Relaxed structures from a DFT study of Mg at the coincidence interface of Rh(111) with Ti-terminated TiN(111)

They can include metastable forms and reference structures, such as a clean host or a free molecule. Learned potentials proposed many of the starting structures, and made any amorphous part.

A periodic cell (MgN39Rh95Ti52), relaxed in r2SCAN with the first 42 atoms held:
187
Lattice="10.7495 0 0 -5.3747 9.3093 0 5.3747 -3.1031 22.6404" pbc="T T T"
N -0.007 6.211 18.443
N 8.236 -2.382 18.465
N 11.131 -1.672 18.489
N 14.062 -0.972 18.465
N 6.213 -0.243 18.474
N 9.096 0.505 18.489
N 11.999 1.18 18.489
N 4.157 1.887 18.52
N 7.029 2.67 18.52
N 9.928 3.368 18.465
N 2.043 4.051 18.474
N 4.915 4.766 18.52
N 7.847 5.515 18.474
Ti 10.742 0.004 19.644
Ti 12.8 -2.107 19.669
Ti 4.987 -1.451 19.657
Ti 7.885 -0.723 19.669
Ti 2.906 0.68 19.663
Ti 5.868 1.402 19.665
Ti 8.7 2.19 19.663
Ti 11.541 2.843 19.669
Ti 3.639 3.527 19.665
Ti 6.594 4.395 19.665
Ti 9.505 5.058 19.657
Ti 1.61 5.716 19.657
Ti 4.495 6.453 19.663
Rh 3.951 -0.752 21.787
Rh 6.628 -0.761 21.791
Rh 9.431 -0.79 21.755
Rh 12.085 -0.733 21.755
Rh 8.003 1.464 21.804
Rh 10.709 1.537 21.755
Rh 2.626 1.647 21.804
Rh 9.418 3.81 21.787
Rh 1.387 3.95 21.791
Rh 8.087 6.134 21.791
Rh -0.007 6.211 21.763
Rh 5.473 6.212 21.804
Rh 2.733 6.264 21.787
Rh 5.28 1.582 21.918
Rh 6.732 3.795 21.918
Rh 4.089 3.946 21.918
Rh -0.032 1.543 1.42
Rh 8.06 1.536 1.405
Rh 2.659 1.56 1.406
Rh 5.386 1.557 1.408
Rh -1.396 3.875 1.443
Rh 1.3 3.86 1.44
Rh 4.014 3.869 1.402
Rh 6.7 3.903 1.402
Rh 2.706 6.18 1.444
Rh 5.38 6.227 1.409
Rh -2.697 6.259 1.435
Rh 1.378 8.516 1.435
Rh 4.045 8.523 1.422
Rh -4.038 8.566 1.422
Rh -1.338 8.578 1.441
Rh -0.007 6.217 1.48
Rh 1.331 0.789 3.612
Rh 4.027 0.797 3.609
Rh 6.71 0.782 3.609
Rh 9.39 0.775 3.613
Rh -0.028 3.102 3.616
Rh 2.667 3.111 3.595
Rh 5.365 3.107 3.605
Rh 8.045 3.11 3.597
Rh -1.366 5.44 3.622
Rh 1.336 5.426 3.622
Rh 4.033 5.426 3.615
Rh 6.706 5.44 3.611
Rh -2.695 7.783 3.618
Rh -0.001 7.762 3.61
Rh 2.692 7.755 3.62
Rh 5.373 7.765 3.613
Rh 2.687 0.015 5.808
Rh 5.376 0.013 5.79
Rh 8.056 0.018 5.807
Rh 10.739 0.01 5.812
Rh 1.331 2.325 5.796
Rh 4.021 2.33 5.795
Rh 6.709 2.337 5.803
Rh 9.388 2.339 5.802
Rh 2.671 4.641 5.791
Rh 5.354 4.649 5.809
Rh -0.02 4.653 5.793
Rh 8.036 4.666 5.792
Rh -1.355 7 5.785
Rh 1.338 6.986 5.784
Rh 4.019 6.985 5.807
Rh 6.697 6.998 5.802
Rh -0.012 6.219 7.934
Rh 4.037 -0.771 7.967
Rh 6.762 -0.788 7.967
Rh 9.404 -0.781 8.013
Rh 12.095 -0.754 8.012
Rh 2.669 1.554 7.998
Rh 8.076 1.568 8.006
Rh 10.727 1.561 8.015
Rh 1.318 3.85 7.971
Rh 4.004 3.885 7.987
Rh 6.694 3.927 7.987
Rh 9.347 3.906 7.977
Rh 2.674 6.17 7.981
Rh 5.348 6.196 8.012
Rh 8.025 6.243 7.973
Mg 5.392 1.561 8.057
Rh 1.268 5.383 10.141
Rh -1.375 5.529 10.141
Rh 0.067 7.757 10.126
Rh 6.8 0.743 10.314
Rh 9.404 0.744 10.306
Rh 1.307 0.807 10.31
Rh 4.1 0.786 10.294
Rh -0.114 3.112 10.25
Rh 2.639 3.061 10.255
Rh 5.368 3.124 10.332
Rh 8.013 3.177 10.258
Rh 3.973 5.379 10.271
Rh 6.691 5.51 10.278
Rh 2.73 7.676 10.256
Rh 5.399 7.787 10.296
Rh -2.652 7.863 10.255
Ti 4.874 -1.396 12.393
Ti 7.836 -0.67 12.401
Ti 10.744 0.004 12.414
Ti 2.853 0.725 12.392
Ti 5.746 1.465 12.404
Ti 8.685 2.117 12.39
Ti 0.864 2.865 12.391
Ti 3.748 3.603 12.41
Ti 6.608 4.264 12.409
Ti 9.517 4.927 12.391
Ti 1.724 5.789 12.395
Ti 4.571 6.474 12.391
Ti 7.414 7.128 12.395
N 0.446 4.552 13.538
N -1.668 6.649 13.539
N 1.207 7.431 13.537
N 9.49 -1.171 13.571
N 12.391 -0.497 13.569
N 4.525 0.249 13.585
N 7.425 0.981 13.596
N 10.355 1.682 13.567
N 2.5 2.388 13.59
N 5.367 3.11 13.62
N 8.264 3.804 13.583
N 3.319 5.268 13.588
N 6.184 5.952 13.597
Ti -0.007 6.211 14.743
Ti 11.145 -1.673 14.792
Ti 3.291 -0.962 14.776
Ti 6.189 -0.226 14.772
Ti 9.092 0.496 14.794
Ti 11.993 1.192 14.791
Ti 4.134 1.906 14.787
Ti 7.024 2.639 14.788
Ti 9.929 3.344 14.773
Ti 2.07 4.064 14.773
Ti 4.946 4.776 14.79
Ti 7.848 5.485 14.774
Ti 2.885 6.94 14.775
N 12.803 -2.153 16.025
N 4.953 -1.431 16.014
N 7.844 -0.701 16.025
N 10.744 0.005 16.03
N 2.892 0.71 16.035
N 5.784 1.44 16.046
N 8.683 2.163 16.035
N 11.581 2.868 16.024
N 3.715 3.581 16.046
N 6.605 4.302 16.046
N 9.507 5.017 16.014
N 1.646 5.737 16.014
N 4.53 6.451 16.035
Ti 6.602 -1.899 17.273
Ti 9.492 -1.181 17.267
Ti 12.395 -0.486 17.267
Ti 4.548 0.236 17.286
Ti 7.445 0.97 17.285
Ti 10.341 1.682 17.267
Ti 2.477 2.377 17.284
Ti 5.368 3.107 17.316
Ti 8.265 3.834 17.286
Ti 0.415 4.543 17.272
Ti 3.291 5.254 17.287
Ti 6.182 5.976 17.284
Ti 9.087 6.679 17.273

A periodic cell (MgN39Rh95Ti52), relaxed in r2SCAN with the first 42 atoms held:
187
Lattice="10.7495 0 0 -5.3747 9.3093 0 5.3747 -3.1031 22.6404" pbc="T T T"
N -0.007 6.211 18.443
N 8.236 -2.382 18.465
N 11.131 -1.672 18.489
N 14.062 -0.972 18.465
N 6.213 -0.243 18.474
N 9.096 0.505 18.489
N 11.999 1.18 18.489
N 4.157 1.887 18.52
N 7.029 2.67 18.52
N 9.928 3.368 18.465
N 2.043 4.051 18.474
N 4.915 4.766 18.52
N 7.847 5.515 18.474
Ti 10.742 0.004 19.644
Ti 12.8 -2.107 19.669
Ti 4.987 -1.451 19.657
Ti 7.885 -0.723 19.669
Ti 2.906 0.68 19.663
Ti 5.868 1.402 19.665
Ti 8.7 2.19 19.663
Ti 11.541 2.843 19.669
Ti 3.639 3.527 19.665
Ti 6.594 4.395 19.665
Ti 9.505 5.058 19.657
Ti 1.61 5.716 19.657
Ti 4.495 6.453 19.663
Rh 3.951 -0.752 21.787
Rh 6.628 -0.761 21.791
Rh 9.431 -0.79 21.755
Rh 12.085 -0.733 21.755
Rh 8.003 1.464 21.804
Rh 10.709 1.537 21.755
Rh 2.626 1.647 21.804
Rh 9.418 3.81 21.787
Rh 1.387 3.95 21.791
Rh 8.087 6.134 21.791
Rh -0.007 6.211 21.763
Rh 5.473 6.212 21.804
Rh 2.733 6.264 21.787
Rh 5.28 1.582 21.918
Rh 6.732 3.795 21.918
Rh 4.089 3.946 21.918
Rh -0.028 1.54 1.419
Rh 8.064 1.533 1.406
Rh 2.663 1.559 1.413
Rh 5.389 1.552 1.403
Rh -1.385 3.875 1.448
Rh 1.3 3.86 1.436
Rh 4.015 3.865 1.402
Rh 6.702 3.896 1.407
Rh 2.707 6.176 1.445
Rh 5.382 6.226 1.409
Rh -2.69 6.258 1.439
Rh 1.379 8.514 1.438
Rh 4.048 8.521 1.422
Rh -4.034 8.564 1.42
Rh -1.33 8.575 1.442
Rh -0.002 6.211 1.48
Rh 1.338 0.786 3.61
Rh 4.03 0.795 3.612
Rh 6.716 0.776 3.611
Rh 9.398 0.77 3.614
Rh -0.029 3.101 3.603
Rh 2.682 3.102 3.61
Rh 5.378 3.11 3.588
Rh 8.042 3.101 3.611
Rh -1.358 5.436 3.625
Rh 1.345 5.42 3.627
Rh 4.037 5.421 3.614
Rh 6.713 5.437 3.61
Rh 2.698 7.748 3.619
Rh -2.689 7.769 3.605
Rh 0.005 7.77 3.627
Rh 5.379 7.761 3.614
Rh 2.686 0.003 5.797
Rh 5.378 0.015 5.805
Rh 8.073 0.007 5.804
Rh 10.755 0.007 5.816
Rh 1.333 2.318 5.792
Rh 4.03 2.321 5.8
Rh 6.714 2.338 5.798
Rh 9.4 2.334 5.798
Rh -0.013 4.643 5.787
Rh 2.681 4.626 5.806
Rh 5.364 4.65 5.798
Rh 8.043 4.667 5.801
Rh -1.354 6.996 5.787
Rh 1.351 6.979 5.793
Rh 4.031 6.978 5.808
Rh 6.708 6.994 5.798
Rh 0.001 6.202 7.939
Rh 4.09 -0.783 7.972
Rh 6.757 -0.77 7.976
Rh 9.412 -0.793 8.012
Rh 12.075 -0.787 8.006
Rh 5.42 1.555 7.997
Rh 8.052 1.572 8.009
Rh 10.695 1.555 8.007
Rh 1.312 3.862 7.968
Rh 4.035 3.87 7.986
Rh 6.689 3.889 7.993
Rh 9.366 3.898 7.979
Rh 2.685 6.155 7.985
Rh 5.36 6.186 8.011
Rh 8.039 6.245 7.97
Mg 2.692 1.521 8.073
Rh -1.361 5.523 10.138
Rh 0.093 7.73 10.149
Rh -0.088 3.098 10.246
Rh 1.285 5.368 10.151
Rh 2.741 7.669 10.248
Rh -2.639 7.869 10.245
Rh 9.403 0.737 10.303
Rh 1.29 0.79 10.332
Rh 4.149 0.755 10.314
Rh 6.799 0.759 10.28
Rh 2.645 3.044 10.315
Rh 5.368 3.098 10.289
Rh 8.034 3.181 10.261
Rh 3.985 5.362 10.274
Rh 6.703 5.505 10.267
Rh 5.4 7.776 10.306
Ti 4.867 -1.389 12.397
Ti 7.827 -0.671 12.398
Ti 10.744 0.006 12.416
Ti 2.845 0.742 12.392
Ti 5.75 1.459 12.412
Ti 8.679 2.116 12.388
Ti 0.857 2.865 12.411
Ti 3.75 3.606 12.411
Ti 6.603 4.263 12.399
Ti 9.513 4.926 12.39
Ti 1.717 5.797 12.398
Ti 4.567 6.477 12.392
Ti 7.41 7.132 12.392
N 0.442 4.555 13.542
N -1.672 6.651 13.537
N 1.202 7.434 13.542
N 9.485 -1.17 13.57
N 12.388 -0.495 13.572
N 4.521 0.255 13.589
N 7.422 0.981 13.597
N 10.349 1.682 13.572
N 2.496 2.396 13.602
N 5.366 3.11 13.618
N 8.26 3.805 13.582
N 3.314 5.271 13.587
N 6.181 5.952 13.591
Ti -0.012 6.212 14.743
Ti 11.143 -1.672 14.792
Ti 3.288 -0.958 14.775
Ti 6.188 -0.226 14.778
Ti 9.088 0.498 14.79
Ti 11.992 1.191 14.795
Ti 4.131 1.91 14.79
Ti 7.022 2.641 14.787
Ti 9.924 3.346 14.776
Ti 2.067 4.069 14.776
Ti 4.945 4.778 14.788
Ti 7.843 5.487 14.771
Ti 2.882 6.943 14.777
N 12.802 -2.152 16.024
N 4.95 -1.429 16.015
N 7.843 -0.7 16.026
N 10.741 0.005 16.03
N 2.891 0.711 16.036
N 5.783 1.441 16.047
N 8.681 2.163 16.035
N 11.579 2.869 16.026
N 3.714 3.583 16.047
N 6.604 4.303 16.045
N 9.504 5.018 16.014
N 1.644 5.739 16.015
N 4.529 6.452 16.035
Ti 6.601 -1.899 17.274
Ti 9.491 -1.181 17.267
Ti 12.395 -0.486 17.268
Ti 4.547 0.236 17.288
Ti 7.445 0.97 17.285
Ti 10.339 1.683 17.268
Ti 2.476 2.378 17.285
Ti 5.368 3.108 17.316
Ti 8.265 3.835 17.286
Ti 0.415 4.543 17.273
Ti 3.291 5.254 17.288
Ti 6.181 5.976 17.284
Ti 9.086 6.679 17.272

A periodic cell (MgN39Rh95Ti52), relaxed in r2SCAN with the first 42 atoms held:
187
Lattice="10.7495 0 0 -5.3747 9.3093 0 5.3747 -3.1031 22.6404" pbc="T T T"
N -0.007 6.211 18.443
N 8.236 -2.382 18.465
N 11.131 -1.672 18.489
N 14.062 -0.972 18.465
N 6.213 -0.243 18.474
N 9.096 0.505 18.489
N 11.999 1.18 18.489
N 4.157 1.887 18.52
N 7.029 2.67 18.52
N 9.928 3.368 18.465
N 2.043 4.051 18.474
N 4.915 4.766 18.52
N 7.847 5.515 18.474
Ti 10.742 0.004 19.644
Ti 12.8 -2.107 19.669
Ti 4.987 -1.451 19.657
Ti 7.885 -0.723 19.669
Ti 2.906 0.68 19.663
Ti 5.868 1.402 19.665
Ti 8.7 2.19 19.663
Ti 11.541 2.843 19.669
Ti 3.639 3.527 19.665
Ti 6.594 4.395 19.665
Ti 9.505 5.058 19.657
Ti 1.61 5.716 19.657
Ti 4.495 6.453 19.663
Rh 3.951 -0.752 21.787
Rh 6.628 -0.761 21.791
Rh 9.431 -0.79 21.755
Rh 12.085 -0.733 21.755
Rh 8.003 1.464 21.804
Rh 10.709 1.537 21.755
Rh 2.626 1.647 21.804
Rh 9.418 3.81 21.787
Rh 1.387 3.95 21.791
Rh 8.087 6.134 21.791
Rh -0.007 6.211 21.763
Rh 5.473 6.212 21.804
Rh 2.733 6.264 21.787
Rh 5.28 1.582 21.918
Rh 6.732 3.795 21.918
Rh 4.089 3.946 21.918
Rh -0.035 1.541 1.419
Rh 8.058 1.532 1.408
Rh 2.66 1.557 1.407
Rh 5.385 1.552 1.406
Rh -1.394 3.872 1.442
Rh 1.294 3.856 1.44
Rh 4.012 3.861 1.403
Rh 6.701 3.894 1.404
Rh 2.701 6.173 1.443
Rh 5.375 6.22 1.412
Rh -2.693 6.251 1.439
Rh 1.374 8.512 1.439
Rh 4.042 8.519 1.422
Rh -4.039 8.564 1.424
Rh -1.335 8.574 1.444
Rh -0.008 6.209 1.478
Rh 1.329 0.772 3.597
Rh 4.024 0.79 3.614
Rh 6.71 0.772 3.611
Rh 9.391 0.768 3.614
Rh -0.027 3.095 3.618
Rh 2.672 3.101 3.611
Rh 5.363 3.101 3.607
Rh 8.038 3.096 3.616
Rh -1.376 5.436 3.608
Rh 1.335 5.415 3.623
Rh 4.04 5.422 3.597
Rh 6.707 5.433 3.608
Rh 2.689 7.743 3.62
Rh -2.696 7.775 3.617
Rh -0.001 7.763 3.626
Rh 5.371 7.757 3.615
Rh 2.672 0.001 5.801
Rh 5.376 0.002 5.798
Rh 8.064 0 5.806
Rh 10.739 -0.001 5.809
Rh 1.327 2.31 5.797
Rh 4.012 2.323 5.81
Rh 6.709 2.331 5.806
Rh 9.399 2.329 5.815
Rh -0.026 4.647 5.783
Rh 2.675 4.638 5.788
Rh 5.351 4.654 5.797
Rh 8.036 4.663 5.793
Rh -1.362 6.982 5.787
Rh 1.34 6.963 5.797
Rh 4.018 6.969 5.802
Rh 6.693 6.989 5.805
Rh -0.033 6.219 7.933
Rh 4.057 -0.766 7.979
Rh 6.74 -0.785 7.976
Rh 9.396 -0.808 8.015
Rh 12.088 -0.76 8.01
Rh 2.718 1.509 8
Rh 10.699 1.519 8.013
Rh 5.381 1.554 7.998
Rh 8.041 1.562 8.01
Mg 1.309 3.819 8.012
Rh 4.039 3.843 7.993
Rh 6.676 3.889 7.997
Rh 9.321 3.892 7.981
Rh 2.676 6.172 7.974
Rh 5.34 6.18 8.004
Rh 8.023 6.231 7.969
Rh -1.384 5.488 10.135
Rh 0.069 7.708 10.147
Rh 1.248 5.315 10.178
Rh -2.654 7.835 10.247
Rh 4.102 0.744 10.271
Rh 6.765 0.735 10.264
Rh 9.375 0.716 10.306
Rh 1.291 0.797 10.295
Rh 2.633 3.031 10.298
Rh 5.352 3.093 10.304
Rh 10.586 3.068 10.292
Rh 7.994 3.157 10.269
Rh 3.948 5.348 10.258
Rh 6.676 5.492 10.266
Rh 2.715 7.648 10.264
Rh 5.386 7.769 10.297
Ti 4.875 -1.383 12.394
Ti 7.834 -0.666 12.397
Ti 10.744 0.007 12.411
Ti 2.854 0.735 12.389
Ti 5.753 1.464 12.404
Ti 8.69 2.121 12.391
Ti 0.873 2.881 12.398
Ti 3.753 3.604 12.408
Ti 6.608 4.263 12.404
Ti 9.523 4.938 12.401
Ti 1.724 5.804 12.393
Ti 4.573 6.475 12.383
Ti 7.411 7.13 12.393
N 0.448 4.56 13.547
N -1.666 6.657 13.537
N 1.207 7.439 13.542
N 9.49 -1.169 13.566
N 12.391 -0.493 13.566
N 4.524 0.259 13.586
N 7.427 0.985 13.592
N 10.358 1.685 13.568
N 2.502 2.394 13.596
N 5.371 3.11 13.618
N 8.268 3.809 13.582
N 3.317 5.272 13.585
N 6.185 5.952 13.592
Ti -0.005 6.217 14.746
Ti 11.146 -1.671 14.787
Ti 3.292 -0.958 14.772
Ti 6.19 -0.22 14.774
Ti 9.092 0.498 14.793
Ti 11.995 1.192 14.792
Ti 4.136 1.912 14.788
Ti 7.028 2.643 14.787
Ti 9.932 3.346 14.776
Ti 2.071 4.07 14.774
Ti 4.948 4.78 14.786
Ti 7.847 5.487 14.772
Ti 2.889 6.944 14.775
N 12.804 -2.151 16.024
N 4.953 -1.427 16.014
N 7.845 -0.699 16.025
N 10.744 0.006 16.029
N 2.893 0.712 16.034
N 5.786 1.442 16.046
N 8.684 2.164 16.034
N 11.583 2.87 16.025
N 3.717 3.584 16.046
N 6.606 4.304 16.045
N 9.507 5.019 16.014
N 1.647 5.74 16.015
N 4.531 6.453 16.034
Ti 6.603 -1.897 17.273
Ti 9.492 -1.18 17.266
Ti 12.395 -0.486 17.267
Ti 4.548 0.236 17.287
Ti 7.446 0.971 17.285
Ti 10.341 1.683 17.268
Ti 2.477 2.379 17.285
Ti 5.369 3.109 17.316
Ti 8.265 3.835 17.286
Ti 0.415 4.543 17.273
Ti 3.291 5.254 17.287
Ti 6.182 5.977 17.283
Ti 9.087 6.68 17.273

A periodic cell (MgN39Rh95Ti52), relaxed in r2SCAN with the first 42 atoms held:
187
Lattice="10.7495 0 0 -5.3747 9.3093 0 5.3747 -3.1031 22.6404" pbc="T T T"
N -0.007 6.211 18.443
N 8.236 -2.382 18.465
N 11.131 -1.672 18.489
N 14.062 -0.972 18.465
N 6.213 -0.243 18.474
N 9.096 0.505 18.489
N 11.999 1.18 18.489
N 4.157 1.887 18.52
N 7.029 2.67 18.52
N 9.928 3.368 18.465
N 2.043 4.051 18.474
N 4.915 4.766 18.52
N 7.847 5.515 18.474
Ti 10.742 0.004 19.644
Ti 12.8 -2.107 19.669
Ti 4.987 -1.451 19.657
Ti 7.885 -0.723 19.669
Ti 2.906 0.68 19.663
Ti 5.868 1.402 19.665
Ti 8.7 2.19 19.663
Ti 11.541 2.843 19.669
Ti 3.639 3.527 19.665
Ti 6.594 4.395 19.665
Ti 9.505 5.058 19.657
Ti 1.61 5.716 19.657
Ti 4.495 6.453 19.663
Rh 3.951 -0.752 21.787
Rh 6.628 -0.761 21.791
Rh 9.431 -0.79 21.755
Rh 12.085 -0.733 21.755
Rh 8.003 1.464 21.804
Rh 10.709 1.537 21.755
Rh 2.626 1.647 21.804
Rh 9.418 3.81 21.787
Rh 1.387 3.95 21.791
Rh 8.087 6.134 21.791
Rh -0.007 6.211 21.763
Rh 5.473 6.212 21.804
Rh 2.733 6.264 21.787
Rh 5.28 1.582 21.918
Rh 6.732 3.795 21.918
Rh 4.089 3.946 21.918
Rh -0.03 1.544 1.418
Rh 8.064 1.536 1.405
Rh 2.661 1.558 1.411
Rh 5.391 1.553 1.407
Rh -1.39 3.877 1.444
Rh 1.296 3.861 1.438
Rh 4.016 3.869 1.408
Rh 6.706 3.9 1.404
Rh 2.706 6.177 1.442
Rh 5.385 6.225 1.406
Rh -2.692 6.255 1.437
Rh 1.379 8.513 1.435
Rh 4.048 8.521 1.425
Rh -4.035 8.562 1.419
Rh -1.333 8.573 1.444
Rh -0.005 6.21 1.48
Rh 1.342 0.79 3.598
Rh 4.029 0.792 3.612
Rh 6.709 0.78 3.595
Rh 9.397 0.769 3.609
Rh -0.022 3.097 3.619
Rh 2.68 3.104 3.611
Rh 5.371 3.104 3.604
Rh 8.044 3.1 3.613
Rh -1.359 5.436 3.624
Rh 1.342 5.423 3.626
Rh 4.039 5.412 3.596
Rh 6.713 5.437 3.612
Rh 2.699 7.749 3.617
Rh -2.692 7.777 3.619
Rh 0.005 7.766 3.626
Rh 5.377 7.76 3.613
Rh 2.681 0.005 5.799
Rh 5.388 0.01 5.793
Rh 8.068 0.005 5.791
Rh 10.744 0.004 5.798
Rh 1.335 2.309 5.799
Rh 4.029 2.32 5.806
Rh 6.715 2.33 5.796
Rh 9.398 2.318 5.809
Rh -0.011 4.648 5.791
Rh 2.686 4.64 5.793
Rh 5.358 4.655 5.799
Rh 8.041 4.664 5.798
Rh -1.351 6.995 5.792
Rh 1.362 6.984 5.799
Rh 4.028 6.976 5.798
Rh 6.692 6.998 5.812
Rh 0.002 6.204 7.938
Rh 4.068 -0.754 7.98
Rh 6.729 -0.772 7.964
Rh 12.128 -0.764 8.011
Rh 2.697 1.542 8.005
Rh 5.398 1.559 7.994
Rh 8.04 1.596 8.005
Rh 10.741 1.577 8.004
Rh 1.33 3.842 7.974
Rh 4.026 3.855 7.994
Rh 6.695 3.888 7.997
Rh 9.366 3.897 7.978
Rh 2.67 6.137 7.978
Rh 5.374 6.164 8.005
Rh 8.036 6.237 7.971
Mg 9.417 -0.787 8.07
Rh -1.36 5.504 10.131
Rh 0.086 7.717 10.145
Rh 1.282 5.358 10.153
Rh 6.796 0.737 10.259
Rh 1.293 0.78 10.293
Rh 4.114 0.754 10.264
Rh 9.393 0.752 10.334
Rh 2.635 3.04 10.265
Rh -0.106 3.099 10.256
Rh 5.376 3.098 10.29
Rh 8.03 3.168 10.272
Rh 3.995 5.375 10.259
Rh 6.714 5.494 10.27
Rh 2.725 7.645 10.305
Rh -2.631 7.839 10.256
Rh 5.439 7.755 10.357
Ti 4.866 -1.387 12.394
Ti 7.832 -0.663 12.408
Ti 10.739 0.001 12.424
Ti 2.849 0.737 12.383
Ti 5.75 1.462 12.397
Ti 8.691 2.117 12.397
Ti 0.864 2.871 12.396
Ti 3.75 3.606 12.397
Ti 6.604 4.263 12.402
Ti 9.511 4.933 12.395
Ti 1.71 5.797 12.406
Ti 4.555 6.474 12.408
Ti 7.404 7.133 12.403
N 0.44 4.555 13.541
N -1.672 6.654 13.539
N 1.2 7.437 13.544
N 9.484 -1.169 13.58
N 12.388 -0.492 13.572
N 4.521 0.258 13.583
N 7.422 0.986 13.597
N 10.356 1.685 13.573
N 2.499 2.395 13.592
N 5.366 3.109 13.613
N 8.261 3.806 13.585
N 3.311 5.268 13.587
N 6.178 5.953 13.594
Ti -0.014 6.215 14.747
Ti 11.144 -1.671 14.797
Ti 3.289 -0.957 14.773
Ti 6.184 -0.223 14.775
Ti 9.089 0.499 14.797
Ti 11.994 1.194 14.793
Ti 4.132 1.911 14.783
Ti 7.021 2.642 14.787
Ti 9.929 3.348 14.776
Ti 2.069 4.068 14.772
Ti 4.943 4.776 14.788
Ti 7.841 5.487 14.774
Ti 2.879 6.943 14.781
N 12.803 -2.151 16.026
N 4.95 -1.428 16.015
N 7.842 -0.699 16.028
N 10.742 0.007 16.032
N 2.892 0.713 16.034
N 5.782 1.442 16.045
N 8.681 2.165 16.035
N 11.58 2.87 16.026
N 3.714 3.582 16.045
N 6.603 4.304 16.046
N 9.504 5.018 16.015
N 1.643 5.738 16.015
N 4.528 6.451 16.037
Ti 6.601 -1.898 17.274
Ti 9.491 -1.18 17.268
Ti 12.395 -0.486 17.268
Ti 4.546 0.237 17.286
Ti 7.444 0.971 17.286
Ti 10.34 1.683 17.268
Ti 2.476 2.379 17.284
Ti 5.368 3.108 17.315
Ti 8.265 3.835 17.286
Ti 0.415 4.543 17.274
Ti 3.29 5.254 17.288
Ti 6.182 5.975 17.285
Ti 9.085 6.68 17.273
